Relaxed point defects in Ho2TeSiO4 (Pbcm)

Each is one defect in a periodic cell, named by the atoms that it adds and removes. Nearby atoms may have rearranged, and its site needn't be the most stable one. Unless it was free, the lattice is the bulk crystal's, which may come from another functional.

Ho in place of one Te atom (Ho33O64Si16Te15, charge +2, atomic moments summing to 0.8 μB), loosely relaxed in r2SCAN:
128
Lattice="0 6.9335 -10.9916 0 6.9335 10.9916 12.1403 6.9335 0" pbc="T T T"
Ho 5.451 10.543 -8.25
Ho 0.617 7.069 -8.248
Te 9.668 13.199 -8.246
O 11.851 15.771 -6.933
O 0.352 5.244 -6.793
O 5.799 8.717 -6.814
O 6.396 12.239 -6.8
O 1.647 7.415 -5.926
O 1.858 9.966 -5.864
O 4.439 10.851 -5.859
O 10.474 10.906 -5.833
O 7.753 14.341 -5.833
Ho 3.786 8.604 -5.714
Si 0.752 8.746 -5.664
Ho 2.359 5.225 -5.487
Si 6.791 8.658 -5.491
Si 5.385 12.122 -5.503
Ho 8.427 12.138 -5.504
Si 11.463 12.153 -5.505
Ho 9.785 15.611 -5.488
O 4.412 6.431 -5.138
O 7.744 9.926 -5.14
O 10.546 13.446 -5.128
O 11.956 15.735 -4.322
O 0.341 5.134 -4.204
O 5.751 8.565 -4.219
O 6.393 12.057 -4.196
Ho 0.6 3.265 -2.889
Te 3.561 4.104 -2.756
Ho 5.399 6.725 -2.784
Te 2.45 7.634 -2.827
Te 8.588 7.639 -2.762
Ho 6.736 10.187 -2.773
Te 9.665 11.099 -2.752
Te 8.587 14.572 -2.75
Te 3.56 11.036 -2.75
Ho 11.489 13.647 -2.741
Ho 5.398 13.659 -2.724
Ho 0.599 10.199 -2.617
O 0.351 4.987 -1.273
O 6.394 5.126 -1.31
O 5.745 8.569 -1.331
O 6.391 12.037 -1.315
O 0.341 12.068 -1.301
O 5.751 15.497 -1.285
O 11.801 15.506 -1.293
O 11.957 8.804 -1.184
O 10.545 6.515 -0.376
O 1.641 9.915 -0.36
O 7.722 9.911 -0.369
O 4.409 13.363 -0.368
O 10.546 13.364 -0.373
O 7.744 16.861 -0.366
O 4.393 6.446 -0.346
Ho 2.389 5.303 -0.194
Ho 3.72 8.714 -0.091
Si 5.387 5.188 -0.003
Ho 8.428 5.208 -0.002
Si 6.754 8.644 -0.018
Si 0.682 8.652 0.01
Ho 9.785 8.682 -0.024
Si 5.389 12.117 -0.004
Ho 8.422 12.146 -0.045
Si 11.463 12.078 0.016
Ho 2.359 12.158 -0.015
Si 6.792 15.592 -0.014
Ho 9.788 15.6 0.007
Si 11.463 19.089 0
Si 0.753 1.814 0.158
Ho 3.787 15.536 0.211
O 1.653 7.391 0.329
O 7.757 7.41 0.325
O 7.775 14.342 0.329
O 10.473 17.842 0.329
O 1.859 3.034 0.359
O 4.443 3.917 0.354
O 4.401 10.875 0.359
O 10.405 10.889 0.394
O 1.648 14.349 0.419
O 0.321 5.194 1.335
O 6.398 5.308 1.294
O 5.702 8.688 1.261
O 0.352 12.178 1.288
O 6.41 12.209 1.285
O 5.8 15.648 1.309
O 11.804 15.673 1.299
O 11.852 8.838 1.428
Ho 1.837 3.369 2.743
Te 3.413 5.923 2.742
Ho 0.609 7.1 2.743
Ho 6.715 7.096 2.744
Te 2.515 9.602 2.743
Te 8.385 9.659 2.742
Ho 5.388 10.579 2.743
Ho 11.026 10.667 2.743
Te 3.609 13.245 2.744
Te 9.633 13.26 2.744
Ho 6.758 14.05 2.744
Te 8.568 16.669 2.743
Ho 11.484 17.533 2.743
O 0.321 5.194 4.151
O 5.7 8.69 4.224
O 6.41 12.207 4.2
O 11.804 15.673 4.185
O 4.4 10.875 5.127
O 10.406 10.887 5.094
O 1.652 7.391 5.156
O 7.771 14.34 5.156
Si 6.753 8.644 5.503
Si 0.682 8.653 5.474
Si 5.389 12.116 5.489
Ho 8.422 12.142 5.53
Si 11.463 12.077 5.471
Ho 9.789 15.597 5.475
Ho 3.72 8.716 5.577
Ho 2.389 5.303 5.677
O 4.393 6.446 5.832
O 1.64 9.916 5.843
O 7.722 9.909 5.855
O 10.548 13.363 5.862
O 0.352 4.986 6.76
O 5.744 8.569 6.816
O 6.392 12.035 6.8
O 11.8 15.507 6.777
Te 9.666 11.099 8.241
Ho 11.491 13.646 8.224
Te 2.451 7.639 8.313
Ho 6.735 10.187 8.258

Ho in place of one Te atom (Ho33O64Si16Te15, charge +4, atomic moments summing to 0.8 μB), loosely relaxed in r2SCAN:
128
Lattice="0 6.9335 -10.9916 0 6.9335 10.9916 12.1403 6.9335 0" pbc="T T T"
Ho 5.555 10.539 -8.258
Ho 0.417 6.986 -8.208
Te 3.392 7.448 -8.25
Te 9.632 13.147 -8.244
O 11.91 15.773 -6.945
O 0.329 5.194 -6.787
O 5.837 8.77 -6.76
O 6.412 12.214 -6.812
O 1.887 9.895 -5.86
O 4.431 10.853 -5.866
O 7.741 14.342 -5.854
O 1.548 7.319 -5.803
O 10.447 10.889 -5.808
Si 0.748 8.706 -5.625
Si 6.832 8.658 -5.459
Si 5.394 12.114 -5.519
Ho 8.435 12.141 -5.46
Si 11.446 12.126 -5.488
Ho 2.322 5.227 -5.415
Ho 3.831 8.676 -5.415
Ho 9.774 15.622 -5.434
O 4.35 6.449 -5.175
O 7.786 9.918 -5.096
O 10.546 13.435 -5.128
O 11.929 15.747 -4.305
O 0.323 5.098 -4.185
O 5.798 8.543 -4.171
O 6.394 12.039 -4.204
Ho 0.581 3.234 -2.88
Te 2.448 7.582 -2.766
Te 3.572 10.994 -2.762
Ho 5.431 13.637 -2.786
Te 8.591 14.536 -2.773
Te 3.576 4.056 -2.739
Ho 5.429 6.703 -2.723
Te 8.587 7.596 -2.746
Ho 6.759 10.181 -2.73
Te 9.666 11.082 -2.712
Ho 11.487 13.613 -2.712
Ho 0.581 10.171 -2.613
O 0.363 4.964 -1.258
O 6.4 5.108 -1.306
O 5.741 8.57 -1.312
O 0.328 12.045 -1.312
O 6.379 12.061 -1.28
O 5.802 15.475 -1.339
O 11.807 15.476 -1.279
O 11.933 8.826 -1.176
O 10.542 6.513 -0.375
O 1.639 9.903 -0.362
O 7.706 9.917 -0.367
O 10.559 13.334 -0.354
O 7.789 16.851 -0.41
O 4.414 6.445 -0.329
O 4.354 13.379 -0.336
Ho 2.394 5.299 -0.189
Ho 3.715 8.734 -0.07
Ho 9.772 8.702 -0.1
Ho 2.328 12.169 -0.077
Ho 3.83 15.602 -0.098
Si 6.836 15.589 -0.051
Si 5.399 5.182 0.008
Ho 8.441 5.213 -0.042
Si 0.688 8.641 0.025
Si 6.749 8.644 -0.001
Si 11.476 12.045 0.032
Ho 8.427 12.148 -0.018
Si 5.362 12.156 0.016
Ho 9.805 15.591 -0.005
Si 11.454 19.081 -0.007
Si 0.771 1.778 0.131
O 1.607 14.277 0.247
O 7.748 7.409 0.339
O 7.803 14.334 0.311
O 10.466 17.833 0.319
O 1.902 2.98 0.35
O 4.447 3.917 0.363
O 1.661 7.388 0.387
O 4.367 10.929 0.417
O 10.413 10.86 0.419
O 5.84 15.695 1.25
O 6.417 5.287 1.302
O 5.697 8.7 1.279
O 0.338 12.169 1.291
O 6.324 12.279 1.345
O 11.806 15.667 1.31
O 0.337 5.141 1.358
O 11.974 8.843 1.48
Ho 1.862 3.285 2.739
Te 3.396 5.859 2.742
Ho 0.619 7.094 2.748
Ho 6.735 7.09 2.744
Te 2.553 9.719 2.74
Te 8.383 9.659 2.738
Ho 5.428 10.55 2.74
Ho 11.035 10.637 2.746
Te 9.639 13.243 2.748
Ho 6.774 14.102 2.743
Te 8.575 16.652 2.739
Ho 11.474 17.49 2.735
O 0.335 5.134 4.134
O 6.319 12.277 4.137
O 5.697 8.705 4.202
O 11.804 15.676 4.174
O 1.648 7.386 5.089
O 4.361 10.93 5.069
O 10.403 10.863 5.077
O 7.794 14.333 5.168
Si 0.686 8.645 5.46
Si 6.748 8.647 5.484
Ho 3.716 8.734 5.549
Si 11.473 12.041 5.458
Ho 8.423 12.146 5.508
Si 5.356 12.158 5.466
Ho 9.803 15.587 5.483
Ho 2.391 5.302 5.675
O 4.413 6.447 5.807
O 1.643 9.903 5.845
O 7.707 9.918 5.848
O 10.565 13.335 5.849
O 0.362 4.957 6.748
O 5.74 8.572 6.794
O 6.374 12.061 6.762
O 11.806 15.482 6.766
Te 2.456 7.581 8.229
Ho 6.761 10.181 8.213
Te 9.667 11.081 8.213
Ho 11.49 13.608 8.19

Ho in place of one Te atom (Ho33O64Si16Te15, charge -2, atomic moments summing to 0.8 μB), loosely relaxed in r2SCAN:
128
Lattice="0 6.9335 -10.9916 0 6.9335 10.9916 12.1403 6.9335 0" pbc="T T T"
Ho 0.64 7.167 -8.247
Ho 5.565 10.572 -8.246
Te 9.629 13.129 -8.245
O 0.331 5.229 -6.784
O 5.86 8.705 -6.805
O 6.432 12.23 -6.75
O 11.683 15.625 -6.815
Ho 3.644 8.556 -6.202
O 1.579 7.372 -5.919
O 4.394 10.866 -5.94
O 10.454 10.889 -5.81
O 7.753 14.35 -5.827
O 1.773 9.955 -5.75
Si 0.704 8.719 -5.646
Ho 2.346 5.236 -5.461
Si 6.787 8.631 -5.451
Si 5.365 12.096 -5.495
Ho 8.415 12.136 -5.468
Si 11.45 12.136 -5.5
Ho 9.793 15.604 -5.484
O 4.403 6.455 -5.192
O 7.762 9.903 -5.148
O 10.519 13.415 -5.118
O 11.927 15.681 -4.269
O 0.322 5.115 -4.193
O 6.375 12.001 -4.184
O 5.82 8.542 -4.144
Ho 0.628 3.255 -2.839
Te 3.559 4.12 -2.763
Ho 5.348 6.738 -2.794
Te 2.436 7.639 -2.821
Ho 6.715 10.176 -2.754
Te 8.598 14.565 -2.769
Te 8.599 7.627 -2.736
Ho 0.626 10.186 -2.659
Te 3.553 11.061 -2.738
Te 9.651 11.107 -2.736
Ho 5.346 13.672 -2.708
Ho 11.51 13.651 -2.745
O 5.822 15.473 -1.358
O 0.317 5.013 -1.286
O 6.377 5.067 -1.317
O 5.738 8.563 -1.312
O 0.322 12.049 -1.306
O 6.376 12.058 -1.3
O 11.797 15.512 -1.285
O 11.925 8.745 -1.233
O 4.418 6.432 -0.408
O 10.517 6.482 -0.382
O 1.645 9.919 -0.362
O 7.708 9.926 -0.373
O 10.512 13.371 -0.374
O 7.762 16.836 -0.353
O 4.399 13.386 -0.307
Ho 2.364 5.268 -0.128
Si 5.365 5.161 -0.007
Ho 8.415 5.203 -0.031
Ho 3.714 8.646 0
Si 0.682 8.666 0.013
Si 6.758 8.653 -0.017
Ho 9.792 8.673 -0.02
Si 5.373 12.125 0.011
Ho 8.421 12.122 -0.008
Si 11.45 12.1 0.019
Ho 2.345 12.165 -0.034
Si 6.786 15.563 -0.05
Ho 9.786 15.586 0.015
Si 11.448 19.07 -0.001
Si 0.702 1.783 0.145
O 1.768 3.02 0.239
O 7.755 7.417 0.323
O 7.787 14.319 0.306
O 10.451 17.824 0.308
O 4.393 3.931 0.437
O 1.651 7.414 0.362
O 4.406 10.866 0.361
O 10.432 10.877 0.373
O 1.576 14.301 0.416
Ho 3.641 15.486 0.714
O 6.431 5.295 1.249
O 0.299 5.273 1.323
O 5.73 8.726 1.27
O 11.679 8.689 1.312
O 0.329 12.161 1.284
O 6.408 12.207 1.296
O 5.86 15.636 1.304
O 11.807 15.684 1.301
Ho 2.318 3.678 2.741
Te 3.671 6.345 2.746
Ho 0.709 7.101 2.746
Ho 6.729 7.105 2.745
Te 2.486 9.717 2.743
Te 8.461 9.669 2.745
Ho 5.426 10.572 2.745
Ho 11.301 10.552 2.745
Te 9.646 13.15 2.748
Te 3.595 13.151 2.747
Ho 6.801 14.061 2.746
Te 8.628 16.59 2.746
Ho 11.503 17.538 2.747
O 0.298 5.275 4.169
O 5.729 8.727 4.219
O 6.409 12.207 4.195
O 11.808 15.684 4.19
O 1.652 7.416 5.13
O 4.406 10.868 5.128
O 10.434 10.876 5.119
O 7.786 14.319 5.185
Ho 3.714 8.649 5.491
Si 0.683 8.668 5.479
Si 6.757 8.653 5.506
Si 5.374 12.126 5.48
Ho 8.421 12.121 5.501
Si 11.451 12.099 5.474
Ho 9.788 15.585 5.476
Ho 2.364 5.268 5.618
O 4.419 6.434 5.898
O 1.645 9.922 5.851
O 7.709 9.925 5.863
O 10.515 13.37 5.869
O 0.32 5.011 6.777
O 5.739 8.563 6.801
O 6.378 12.057 6.79
O 11.798 15.515 6.777
Ho 6.716 10.174 8.245
Te 9.648 11.111 8.23
Ho 11.511 13.652 8.235
Te 2.443 7.645 8.308

Ho in place of one Si atom (Ho33O64Si15Te16, charge -1), loosely relaxed in r2SCAN:
128
Lattice="0 6.9335 -10.9916 0 6.9335 10.9916 12.1403 6.9335 0" pbc="T T T"
Te 2.421 9.692 -8.273
Ho 5.402 10.612 -8.273
Ho 0.615 7.12 -8.17
Te 9.607 13.127 -8.203
O 0.325 5.266 -6.787
O 5.731 8.775 -6.809
O 6.369 12.215 -6.791
O 11.793 15.677 -6.704
O 4.369 10.882 -5.859
O 1.654 7.402 -5.818
O 10.477 10.871 -5.845
O 7.728 14.338 -5.832
Ho 2.374 5.2 -5.494
Ho 3.708 8.653 -5.521
Si 6.746 8.682 -5.51
Si 5.347 12.134 -5.496
Ho 8.405 12.132 -5.499
Si 11.442 12.132 -5.495
Ho 9.777 15.596 -5.471
Si 0.689 8.66 -5.435
O 7.728 9.928 -5.154
O 4.448 6.466 -5.125
O 1.679 9.908 -5.117
O 10.477 13.394 -5.141
O 0.325 5.131 -4.202
O 5.72 8.611 -4.219
O 6.369 12.053 -4.201
O 11.814 15.523 -4.138
Ho 0.621 3.276 -2.825
Te 3.649 4.175 -2.84
Ho 5.42 6.733 -2.771
Te 8.486 7.62 -2.778
Ho 6.721 10.203 -2.757
Te 9.608 11.13 -2.785
Te 2.487 7.627 -2.73
Ho 0.669 10.23 -2.706
Te 3.59 11.104 -2.722
Ho 5.393 13.653 -2.717
Ho 11.468 13.666 -2.735
Te 8.549 14.591 -2.74
O 11.477 8.703 -1.618
O 0.314 5.114 -1.326
O 6.445 5.121 -1.302
O 5.731 8.606 -1.299
O 6.439 12.034 -1.301
O 0.339 12.073 -1.287
O 5.769 15.527 -1.299
O 11.797 15.516 -1.292
O 2.003 3.181 -0.547
O 4.461 6.463 -0.377
O 1.649 9.915 -0.363
O 4.487 13.38 -0.367
O 10.481 13.369 -0.351
O 10.514 6.489 -0.329
O 7.728 9.92 -0.341
O 7.757 16.859 -0.337
Ho 2.427 5.232 -0.111
Ho 0.677 1.738 0.001
Si 5.434 5.212 -0.004
Ho 8.453 5.205 0.009
Si 0.679 8.666 0.001
Ho 3.715 8.668 -0.002
Si 6.745 8.667 0.001
Ho 9.723 8.665 0.004
Si 5.433 12.121 0.006
Ho 8.452 12.127 -0.001
Si 11.472 12.12 -0.004
Ho 3.776 15.6 0
Si 6.785 15.6 0.001
Ho 9.787 15.599 0.003
Si 11.471 19.079 0.006
Ho 2.424 12.104 0.105
O 7.728 7.415 0.342
O 10.517 10.841 0.33
O 7.757 14.342 0.34
O 4.49 3.952 0.37
O 1.65 7.419 0.366
O 4.46 10.87 0.379
O 10.48 17.829 0.351
O 1.991 14.153 0.553
O 0.341 5.258 1.289
O 6.439 5.302 1.304
O 5.729 8.727 1.3
O 0.313 12.214 1.328
O 6.444 12.214 1.305
O 5.768 15.672 1.302
O 11.797 15.683 1.293
O 11.477 8.632 1.621
Te 3.593 6.233 2.723
Ho 0.663 7.1 2.707
Te 2.486 9.706 2.732
Te 9.663 13.156 2.741
Te 8.552 16.609 2.744
Ho 11.462 17.534 2.737
Ho 6.728 7.133 2.759
Te 8.486 9.715 2.782
Ho 11.398 10.54 2.781
Ho 5.429 10.597 2.774
Te 3.649 13.161 2.837
Ho 6.746 14.062 2.76
O 11.814 15.676 4.138
O 0.328 5.287 4.206
O 5.718 8.719 4.223
O 6.437 12.21 4.207
O 1.68 7.424 5.118
O 4.449 10.868 5.121
O 7.714 14.358 5.115
O 10.464 10.88 5.15
Si 0.688 8.671 5.436
Ho 2.336 5.2 5.499
Si 6.746 8.65 5.514
Ho 3.708 8.682 5.53
Si 5.403 12.134 5.496
Ho 8.428 12.132 5.493
Si 11.448 12.133 5.498
Ho 9.776 15.602 5.468
O 1.652 9.929 5.818
O 10.463 13.385 5.846
O 4.369 6.452 5.858
O 7.713 9.908 5.881
O 11.791 15.523 6.705
O 0.327 5.111 6.79
O 5.732 8.556 6.813
O 6.437 12.06 6.784
Ho 6.738 10.207 8.233
Ho 11.406 13.729 8.217
Te 2.42 7.64 8.276
Te 9.665 11.102 8.254

Si in place of one O atom (Ho32O63Si17Te16, charge +2), loosely relaxed in r2SCAN:
128
Lattice="0 6.9335 -10.9916 0 6.9335 10.9916 12.1403 6.9335 0" pbc="T T T"
Te 2.452 9.703 -8.3
Ho 5.425 10.611 -8.215
Te 9.649 13.157 -8.21
Ho 0.581 7.151 -8.109
O 0.335 5.267 -6.786
O 5.728 8.782 -6.796
O 6.367 12.213 -6.762
O 11.789 15.728 -6.771
O 1.622 7.438 -5.868
O 4.361 10.895 -5.79
O 10.472 10.886 -5.846
O 7.725 14.352 -5.844
Ho 2.358 5.229 -5.453
Si 0.675 8.706 -5.476
Ho 3.709 8.683 -5.504
Si 6.74 8.69 -5.492
Si 5.35 12.148 -5.458
Ho 8.406 12.149 -5.465
Si 11.439 12.143 -5.499
Ho 9.768 15.625 -5.473
O 4.401 6.464 -5.168
O 1.663 9.95 -5.129
O 7.72 9.939 -5.145
O 10.488 13.412 -5.143
O 0.326 5.143 -4.205
O 5.706 8.609 -4.205
O 6.373 12.065 -4.167
O 11.809 15.553 -4.177
Ho 0.564 3.355 -2.788
Te 3.56 4.18 -2.76
Ho 5.398 6.724 -2.776
Te 2.482 7.648 -2.781
Te 8.473 7.628 -2.767
Te 9.618 11.148 -2.767
Ho 11.456 13.677 -2.759
Te 8.55 14.589 -2.756
Ho 0.681 10.198 -2.747
Ho 6.706 10.202 -2.729
Ho 5.5 13.682 -2.679
Te 3.541 11.224 -2.607
O 11.554 8.824 -1.399
O 0.329 5.107 -1.286
O 6.4 5.098 -1.299
O 5.703 8.533 -1.271
O 6.51 12.03 -1.3
O 11.792 15.474 -1.319
O 5.778 15.602 -1.281
O 0.358 12.35 -1.249
Si 1.586 13.645 -0.812
O 1.623 2.891 -0.354
O 4.37 6.361 -0.357
O 1.607 9.84 -0.378
O 4.657 13.453 -0.355
O 10.414 6.511 -0.321
O 7.698 9.894 -0.323
O 10.481 13.383 -0.335
O 7.795 16.882 -0.326
Si 0.517 1.712 -0.172
Si 5.385 5.141 -0.003
Ho 8.421 5.211 0.012
Ho 3.735 8.425 0.046
Si 0.66 8.57 -0.018
Si 6.731 8.631 0.016
Ho 9.699 8.691 0.006
Ho 8.486 12.144 0.015
Si 11.453 12.127 0.007
Si 5.531 12.156 0.018
Si 6.816 15.631 0.006
Ho 9.796 15.616 -0.019
Ho 2.335 5.052 0.061
Ho 3.841 15.53 0.118
Si 11.435 19.185 0.079
O 1.649 7.331 0.335
O 7.788 14.371 0.339
O 4.416 3.883 0.36
O 7.724 7.389 0.362
O 4.642 10.843 0.438
O 10.471 10.883 0.389
O 10.578 17.848 0.369
Ho 2.589 11.601 0.463
O 11.815 8.647 1.249
O 0.323 5.253 1.314
O 6.389 5.259 1.302
O 5.728 8.658 1.329
O 6.523 12.248 1.333
O 0.361 12.326 1.334
O 11.804 15.631 1.29
O 5.806 15.701 1.318
Ho 0.627 7.101 2.745
Te 2.501 9.657 2.732
Ho 5.503 10.606 2.728
Ho 11.459 10.602 2.737
Te 3.595 13.271 2.715
Te 8.567 16.662 2.746
Ho 11.459 17.533 2.746
Te 3.573 6.222 2.753
Ho 6.736 7.116 2.769
Te 8.548 9.697 2.769
Te 9.681 13.176 2.788
Ho 6.79 14.089 2.767
O 0.327 5.281 4.218
O 5.744 8.757 4.199
O 6.412 12.224 4.189
O 11.824 15.693 4.168
O 4.389 10.903 5.094
O 7.711 14.367 5.123
O 1.68 7.436 5.173
O 10.458 10.901 5.177
Ho 3.75 8.671 5.403
Ho 2.345 5.209 5.509
Si 0.692 8.695 5.473
Si 6.757 8.673 5.509
Si 5.376 12.142 5.471
Ho 8.42 12.147 5.516
Si 11.448 12.143 5.516
Ho 9.759 15.632 5.456
O 1.683 9.939 5.805
O 4.368 6.472 5.867
O 7.727 9.933 5.864
O 10.477 13.409 5.883
O 0.326 5.161 6.822
O 5.723 8.595 6.793
O 6.382 12.054 6.779
O 11.798 15.557 6.759
Ho 11.287 13.756 8.146
Te 2.512 7.825 8.225
Ho 6.739 10.222 8.226
Te 9.702 11.129 8.292

Si in place of one O atom (Ho32O63Si17Te16, charge +4), loosely relaxed in r2SCAN:
128
Lattice="0 6.9335 -10.9916 0 6.9335 10.9916 12.1403 6.9335 0" pbc="T T T"
Si 4.534 8.039 -8.274
Ho 0.545 7.084 -8.242
Te 2.673 9.615 -8.234
Ho 5.48 10.866 -8.212
Te 9.653 13.152 -8.243
O 5.592 8.605 -6.893
O 0.309 5.272 -6.786
O 6.408 12.333 -6.777
O 11.835 15.71 -6.833
O 1.685 7.442 -5.873
O 4.484 10.884 -5.906
O 10.424 10.883 -5.885
O 7.779 14.38 -5.813
Si 6.714 8.624 -5.562
Si 0.685 8.68 -5.519
Si 11.42 12.12 -5.502
Si 5.389 12.172 -5.48
Ho 8.425 12.184 -5.466
Ho 9.781 15.624 -5.459
Ho 2.328 5.266 -5.318
O 7.644 9.917 -5.266
O 4.379 6.461 -5.174
Ho 3.652 8.785 -5.2
O 1.656 9.949 -5.188
O 10.464 13.388 -5.129
O 0.288 5.1 -4.189
O 5.729 8.561 -4.247
O 6.411 12.07 -4.19
O 11.815 15.523 -4.217
Ho 0.62 3.249 -2.753
Te 8.528 7.603 -2.82
Ho 0.627 10.19 -2.755
Ho 6.73 10.185 -2.77
Te 3.602 11.025 -2.81
Te 9.65 11.048 -2.785
Ho 5.433 13.645 -2.751
Ho 11.444 13.648 -2.752
Te 3.606 4.08 -2.677
Ho 5.431 6.702 -2.724
Te 2.439 7.529 -2.723
Te 8.525 14.525 -2.698
O 0.321 5.114 -1.316
O 6.424 5.139 -1.285
O 5.746 8.575 -1.322
O 11.823 8.593 -1.282
O 0.313 12.055 -1.323
O 6.382 12.07 -1.309
O 11.811 15.534 -1.298
O 5.737 15.523 -1.193
O 4.397 6.443 -0.362
O 10.473 6.464 -0.373
O 1.677 9.94 -0.374
O 7.737 9.933 -0.405
O 10.488 13.384 -0.368
O 7.741 16.862 -0.398
O 1.662 3.019 -0.302
O 4.383 13.404 -0.304
Ho 3.664 15.725 -0.284
Ho 2.341 12.206 -0.165
Ho 2.34 5.303 -0.077
Ho 9.783 8.692 -0.052
Ho 8.441 12.134 -0.123
Ho 9.819 15.634 -0.05
Si 0.692 1.747 0.022
Si 5.405 5.224 0.009
Ho 8.451 5.251 -0.016
Si 0.693 8.699 0.001
Ho 3.728 8.722 -0.039
Si 6.778 8.671 -0.034
Si 5.371 12.137 0.001
Si 11.459 12.123 -0.004
Si 11.445 19.073 -0.014
Si 6.795 15.623 0.074
O 7.788 7.446 0.312
O 4.391 10.877 0.283
O 10.46 10.884 0.34
O 4.53 3.91 0.425
O 1.655 7.44 0.371
O 7.697 14.322 0.413
O 1.695 14.38 0.38
O 10.467 17.825 0.359
O 0.352 5.239 1.291
O 6.417 5.396 1.306
O 5.771 8.743 1.275
O 11.838 8.777 1.333
O 0.325 12.219 1.28
O 6.402 12.175 1.298
O 11.819 15.719 1.302
Te 3.521 6.248 2.746
Ho 0.652 7.126 2.745
Te 8.565 9.718 2.746
Ho 11.399 10.598 2.744
Te 9.815 13.185 2.736
Ho 7.095 13.828 2.739
Te 8.387 16.67 2.653
Ho 11.453 17.541 2.725
Ho 6.787 7.197 2.755
Te 2.582 9.684 2.754
Ho 5.537 10.516 2.754
Te 3.372 12.654 2.774
O 0.353 5.239 4.19
O 5.765 8.746 4.232
O 6.392 12.179 4.205
O 11.805 15.726 4.175
O 7.701 14.331 5.044
O 1.639 7.444 5.121
O 10.462 10.885 5.137
O 4.391 10.87 5.226
Si 0.673 8.703 5.483
Ho 3.721 8.727 5.55
Si 6.775 8.675 5.539
Si 5.368 12.132 5.509
Si 11.457 12.127 5.483
Ho 9.768 15.625 5.494
Ho 2.338 5.313 5.571
Ho 8.438 12.138 5.6
O 10.485 13.389 5.838
O 4.397 6.469 5.874
O 1.663 9.937 5.872
O 7.742 9.935 5.894
O 0.322 5.122 6.795
O 5.753 8.581 6.836
O 6.389 12.071 6.811
O 11.786 15.538 6.778
Te 2.444 7.539 8.225
Ho 11.446 13.663 8.222
Ho 6.758 10.197 8.277
Te 9.675 11.068 8.257

Si in place of one O atom (Ho32O63Si17Te16, charge -2), loosely relaxed in r2SCAN:
128
Lattice="0 6.9335 -10.9916 0 6.9335 10.9916 12.1403 6.9335 0" pbc="T T T"
Ho 0.697 7.135 -8.222
Te 2.386 9.8 -8.211
Te 9.652 13.16 -8.226
Ho 5.345 10.665 -8.14
O 0.309 5.252 -6.797
O 11.797 15.665 -6.777
O 6.44 12.252 -6.723
O 5.735 8.753 -6.601
O 7.734 14.378 -5.904
O 1.651 7.396 -5.84
O 4.411 10.895 -5.836
O 10.445 10.876 -5.817
Ho 2.345 5.158 -5.513
Ho 3.734 8.625 -5.502
Si 0.688 8.657 -5.487
Si 5.395 12.135 -5.457
Si 11.446 12.114 -5.497
Ho 9.787 15.59 -5.541
Si 6.777 8.661 -5.369
Ho 8.431 12.16 -5.44
O 10.496 13.384 -5.154
O 4.428 6.427 -5.094
O 1.656 9.903 -5.095
O 7.769 9.916 -5.079
O 0.321 5.096 -4.199
O 6.406 12.032 -4.159
O 11.809 15.514 -4.191
O 5.776 8.569 -4.063
Te 8.606 14.549 -2.881
Te 3.56 4.164 -2.757
Ho 0.684 10.196 -2.756
Te 3.599 11.044 -2.755
Ho 11.481 13.67 -2.763
Ho 0.634 3.263 -2.737
Ho 5.42 6.727 -2.698
Te 2.482 7.601 -2.743
Te 8.578 7.629 -2.719
Ho 6.758 10.209 -2.677
Te 9.675 11.094 -2.71
Ho 5.405 13.646 -2.744
O 5.825 15.48 -1.493
O 6.392 5.116 -1.264
O 0.33 5.159 -1.326
O 11.786 8.549 -1.309
O 5.756 8.619 -1.28
O 0.324 12.087 -1.305
O 6.44 12.065 -1.272
O 11.827 15.522 -1.315
O 4.35 13.313 -0.531
O 7.773 16.796 -0.481
O 1.556 3.041 -0.432
O 4.445 6.55 -0.368
O 7.754 9.906 -0.351
O 1.648 9.96 -0.37
O 10.493 13.392 -0.36
O 10.441 6.448 -0.337
Ho 2.35 5.296 -0.051
Ho 9.756 15.599 -0.091
Si 0.677 1.733 -0.017
Si 5.355 5.248 0.017
Ho 9.78 8.642 0.015
Si 0.687 8.697 -0.006
Si 6.767 8.667 0.024
Ho 3.718 8.757 -0.047
Si 11.472 12.147 -0.01
Ho 2.383 12.216 -0.044
Si 5.398 12.189 0.015
Ho 8.445 12.156 0.044
Si 6.731 15.528 -0.009
Si 11.452 19.09 0
Ho 8.4 5.115 0.064
O 7.903 14.327 0.124
O 4.258 4.093 0.272
O 1.687 7.463 0.346
O 1.714 14.396 0.283
O 7.718 7.396 0.375
O 4.43 10.919 0.389
O 10.527 10.879 0.368
O 10.5 17.82 0.369
O 0.364 5.319 1.274
O 6.357 5.294 1.324
O 11.809 8.713 1.287
O 5.742 8.769 1.309
O 6.434 12.195 1.314
O 0.332 12.264 1.289
O 11.811 15.689 1.287
Si 5.235 15.329 1.544
Ho 0.669 7.16 2.747
Te 2.461 9.7 2.728
Te 8.581 9.714 2.726
Ho 5.408 10.617 2.725
Ho 11.522 10.598 2.734
Te 8.537 16.621 2.717
Ho 11.456 17.535 2.715
Te 3.594 6.285 2.772
Ho 6.75 7.149 2.762
Te 3.52 13.118 2.833
Te 9.738 13.167 2.778
Ho 6.887 13.966 2.954
O 0.325 5.281 4.206
O 5.752 8.777 4.169
O 11.799 15.713 4.185
O 6.415 12.132 4.279
O 1.623 7.407 5.083
O 4.392 10.845 5.189
O 10.475 10.873 5.166
O 7.751 14.335 5.235
Ho 2.355 5.147 5.446
Ho 3.716 8.629 5.427
Si 0.678 8.671 5.479
Si 6.763 8.693 5.475
Si 11.455 12.125 5.502
Ho 9.782 15.611 5.478
Si 5.378 12.083 5.56
Ho 8.442 12.115 5.563
O 1.666 9.909 5.831
O 7.75 9.936 5.832
O 4.416 6.448 5.875
O 10.49 13.381 5.881
O 0.338 5.101 6.792
O 5.737 8.592 6.75
O 11.791 15.535 6.771
O 6.403 12.026 6.854
Te 2.42 7.571 8.114
Ho 11.467 13.662 8.225
Ho 6.785 10.156 8.274
Te 9.687 11.103 8.269
Ho 3.66 8.89 10.55
